Relaxed surfaces of Zn5NiS5 (I-4)

Miller indices refer to the conventional cell with roughly a = 8.7 Å, c = 5.5 Å. A slab's termination, or an adsorbate's site, needn't be the most stable one. Unless it was free, the lattice is the bulk crystal's, which may come from another functional.

A (210) slab (4 Ni, 20 S and 20 Zn atoms), relaxed in RPBE with the first 22 atoms held:
44
Lattice="5.5438 0 0 0 19.5722 0 0 0 19.9789" pbc="T T F"
Zn 2.809 13.699 8.947
Zn 2.734 1.894 9.013
S 4.124 3.892 9.013
Ni 0 5.872 9.011
Zn 2.772 5.872 9.011
S 4.124 7.851 9.009
Zn 2.734 9.85 9.009
S 4.192 11.745 9.033
S 4.158 15.658 9.011
S 4.192 19.57 8.989
Zn 2.809 17.617 9.074
Zn 0.038 7.827 10.904
S 1.42 13.698 10.946
Zn 0 0 10.968
Ni 2.772 0 10.968
S 1.352 1.979 10.966
Zn 5.506 3.978 10.966
S 1.42 5.874 10.99
S 1.386 9.786 10.968
Zn 0.038 11.745 11.032
Zn 5.506 15.594 10.97
S 1.352 17.593 10.97
S 1.334 13.558 6.627
S 1.452 9.832 6.833
S 1.518 1.892 6.978
S 1.426 5.839 7.003
S 1.548 17.516 7.04
Zn 0.115 11.693 7.273
Zn 0.426 3.801 7.55
Zn 0.453 7.893 7.526
Ni 2.61 11.903 7.512
Zn 0.454 15.54 7.494
Zn 0.475 19.481 7.499
Zn 3.198 2.071 12.429
Zn 3.247 5.962 12.48
Zn 3.226 9.904 12.485
Ni 5.382 13.54 12.467
Zn 3.224 17.551 12.453
Zn 2.887 13.751 12.706
S 4.319 7.928 12.939
S 4.198 0.033 12.976
S 4.29 3.98 13.001
S 4.224 15.612 13.146
S 4.106 11.886 13.351

A (210) slab with H added as an adsorbate (1 H, 4 Ni, 20 S and 20 Zn atoms, net moment 1 μB), relaxed in RPBE with the first 22 atoms held:
45
Lattice="5.5438 0 0 0 19.5722 0 0 0 19.9789" pbc="T T F"
S 1.334 13.558 5.377
S 1.452 9.832 5.583
S 1.518 1.892 5.728
S 1.426 5.839 5.753
S 1.548 17.516 5.79
Zn 0.115 11.693 6.023
Zn 0.454 15.54 6.244
Zn 0.475 19.481 6.249
Zn 0.426 3.801 6.3
Zn 0.453 7.893 6.276
Ni 2.61 11.903 6.262
Zn 2.809 13.699 7.697
S 4.192 19.57 7.739
Zn 2.734 1.894 7.763
S 4.124 3.892 7.763
Ni 0 5.872 7.761
Zn 2.772 5.872 7.761
S 4.124 7.851 7.759
Zn 2.734 9.85 7.759
S 4.192 11.745 7.783
S 4.158 15.658 7.761
Zn 2.809 17.617 7.824
S 1.366 13.713 9.564
S 1.346 9.824 9.738
S 1.474 2.049 9.805
Zn 5.512 3.966 9.801
S 1.403 5.908 9.767
Zn 5.513 7.854 9.797
Zn 5.425 15.529 9.79
Zn 5.533 11.839 9.912
S 1.518 17.422 9.905
Ni 3.809 19.439 9.869
Zn 0.558 19.515 10.246
Zn 3.331 2.018 11.238
Zn 3.117 9.732 11.24
Zn 3.203 5.886 11.267
Zn 3.385 17.429 11.379
Zn 2.464 13.709 11.699
S 4.338 3.974 11.84
S 4.268 7.853 11.808
S 4.049 11.817 11.77
S 4.246 15.331 11.834
S 4.231 19.533 12.015
Ni 0.022 13.39 12.422
H 1.4 13.871 13.058

A (210) slab with H added as an adsorbate (1 H, 4 Ni, 20 S and 20 Zn atoms, net moment 1 μB), relaxed in RPBE with the first 22 atoms held:
45
Lattice="5.5438 0 0 0 19.5722 0 0 0 19.9789" pbc="T T F"
S 1.334 13.558 5.377
S 1.452 9.832 5.583
S 1.518 1.892 5.728
S 1.426 5.839 5.753
S 1.548 17.516 5.79
Zn 0.115 11.693 6.023
Zn 0.454 15.54 6.244
Zn 0.475 19.481 6.249
Zn 0.426 3.801 6.3
Zn 0.453 7.893 6.276
Ni 2.61 11.903 6.262
Zn 2.809 13.699 7.697
S 4.192 19.57 7.739
Zn 2.734 1.894 7.763
S 4.124 3.892 7.763
Ni 0 5.872 7.761
Zn 2.772 5.872 7.761
S 4.124 7.851 7.759
Zn 2.734 9.85 7.759
S 4.192 11.745 7.783
S 4.158 15.658 7.761
Zn 2.809 17.617 7.824
S 1.351 9.725 9.707
Zn 5.461 16.037 9.687
S 1.538 2.043 9.84
Zn 5.529 3.93 9.807
S 1.407 5.857 9.755
Zn 5.492 7.79 9.808
S 1.454 13.636 9.922
Ni 3.875 18.956 9.872
H 4.53 17.509 10.046
S 1.716 17.632 9.989
Zn 0.089 11.723 10.126
Zn 0.54 0.039 10.422
Zn 3.096 9.64 11.233
Zn 3.202 5.81 11.259
Zn 3.329 1.985 11.362
Ni 0.065 14.481 11.381
Zn 3.227 13.58 11.451
Zn 3.54 17.171 11.588
S 4.254 7.751 11.801
S 4.376 3.938 11.852
S 4.196 11.507 11.934
S 4.284 0.01 12.063
S 4.131 15.313 12.734

A (210) slab with H added as an adsorbate (1 H, 4 Ni, 20 S and 20 Zn atoms, net moment 1 μB), relaxed in RPBE with the first 22 atoms held:
45
Lattice="5.5438 0 0 0 19.5722 0 0 0 19.9789" pbc="T T F"
S 1.334 13.558 5.377
S 1.452 9.832 5.583
S 1.518 1.892 5.728
S 1.426 5.839 5.753
S 1.548 17.516 5.79
Zn 0.115 11.693 6.023
Zn 0.454 15.54 6.244
Zn 0.475 19.481 6.249
Zn 0.426 3.801 6.3
Zn 0.453 7.893 6.276
Ni 2.61 11.903 6.262
Zn 2.809 13.699 7.697
S 4.192 19.57 7.739
Zn 2.734 1.894 7.763
S 4.124 3.892 7.763
Ni 0 5.872 7.761
Zn 2.772 5.872 7.761
S 4.124 7.851 7.759
Zn 2.734 9.85 7.759
S 4.192 11.745 7.783
S 4.158 15.658 7.761
Zn 2.809 17.617 7.824
S 1.407 1.888 9.722
S 1.37 5.751 9.741
S 1.39 9.617 9.708
S 1.346 17.499 9.683
Zn 5.521 3.771 9.847
Zn 5.507 7.706 9.829
Zn 0.005 19.456 9.785
S 1.557 13.521 9.86
Zn 4.613 16.455 10.144
Zn 0.224 11.637 10.182
Ni 3.013 18.236 10.793
Ni 0.131 14.549 11.133
Zn 3.186 5.69 11.244
Zn 3.151 9.526 11.216
Zn 3.172 1.799 11.258
Zn 3.314 13.405 11.403
S 4.243 3.768 11.807
S 4.254 7.618 11.8
S 4.377 19.514 11.83
S 4.281 11.361 11.926
S 4.297 15.099 12.638
Zn 2.863 16.945 12.868
H 1.916 17.399 14.002

A (210) slab with H added as an adsorbate (1 H, 4 Ni, 20 S and 20 Zn atoms, net moment 0.2 μB), relaxed in RPBE with the first 22 atoms held:
45
Lattice="5.5438 0 0 0 19.5722 0 0 0 19.9789" pbc="T T F"
S 1.334 13.558 5.377
S 1.452 9.832 5.583
S 1.518 1.892 5.728
S 1.426 5.839 5.753
S 1.548 17.516 5.79
Zn 0.115 11.693 6.023
Zn 0.454 15.54 6.244
Zn 0.475 19.481 6.249
Zn 0.426 3.801 6.3
Zn 0.453 7.893 6.276
Ni 2.61 11.903 6.262
Zn 2.809 13.699 7.697
S 4.192 19.57 7.739
Zn 2.734 1.894 7.763
S 4.124 3.892 7.763
Ni 0 5.872 7.761
Zn 2.772 5.872 7.761
S 4.124 7.851 7.759
Zn 2.734 9.85 7.759
S 4.192 11.745 7.783
S 4.158 15.658 7.761
Zn 2.809 17.617 7.824
S 1.467 2 9.694
S 1.353 9.692 9.7
Zn 5.392 16.46 9.676
S 1.34 5.767 9.756
Zn 5.512 7.742 9.84
Ni 4.118 18.824 9.844
Zn 5.462 3.739 9.867
S 1.404 13.689 9.876
Zn 0.118 11.719 10.065
S 1.852 17.792 10.072
Zn 0.919 0.198 11.175
Zn 3.12 9.589 11.21
Ni 5.533 14.677 11.23
Zn 3.162 5.684 11.27
Zn 3.193 13.537 11.38
Zn 3.6 17.066 11.631
Zn 2.96 1.839 11.675
S 4.207 7.658 11.783
S 4.233 3.758 11.873
S 4.207 11.483 11.855
S 4.368 19.324 11.99
H 1.732 0.996 12.519
S 4.092 15.2 12.753

A (210) slab (4 Ni, 20 S and 20 Zn atoms), relaxed in RPBE with the first 22 atoms held:
44
Lattice="5.5438 0 0 0 19.5722 0 0 0 19.9789" pbc="T T F"
S 1.334 13.558 5.377
S 1.452 9.832 5.583
S 1.518 1.892 5.728
S 1.426 5.839 5.753
S 1.548 17.516 5.79
Zn 0.115 11.693 6.023
Zn 0.454 15.54 6.244
Zn 0.475 19.481 6.249
Zn 0.426 3.801 6.3
Zn 0.453 7.893 6.276
Ni 2.61 11.903 6.262
Zn 2.809 13.699 7.697
S 4.192 19.57 7.739
Zn 2.734 1.894 7.763
S 4.124 3.892 7.763
Ni 0 5.872 7.761
Zn 2.772 5.872 7.761
S 4.124 7.851 7.759
Zn 2.734 9.85 7.759
S 4.192 11.745 7.783
S 4.158 15.658 7.761
Zn 2.809 17.617 7.824
Zn 0.198 11.513 9.616
Ni 3.729 0.066 9.848
S 1.451 2.11 9.801
Zn 5.481 4.006 9.813
S 1.422 5.903 9.765
Zn 5.503 7.799 9.794
S 1.522 9.665 9.756
S 1.405 13.835 9.751
S 1.433 17.522 9.832
Zn 5.366 15.646 9.901
Zn 0.476 0.032 10.23
Ni 5.413 13.144 11.16
Zn 3.269 2.168 11.275
Zn 3.202 6.009 11.288
Zn 3.237 17.62 11.333
Zn 3.277 9.98 11.378
Zn 2.994 13.802 11.419
S 4.308 7.954 11.805
S 4.325 4.089 11.861
S 4.161 0.112 12
S 4.252 15.693 11.986
S 4.021 11.936 12.327
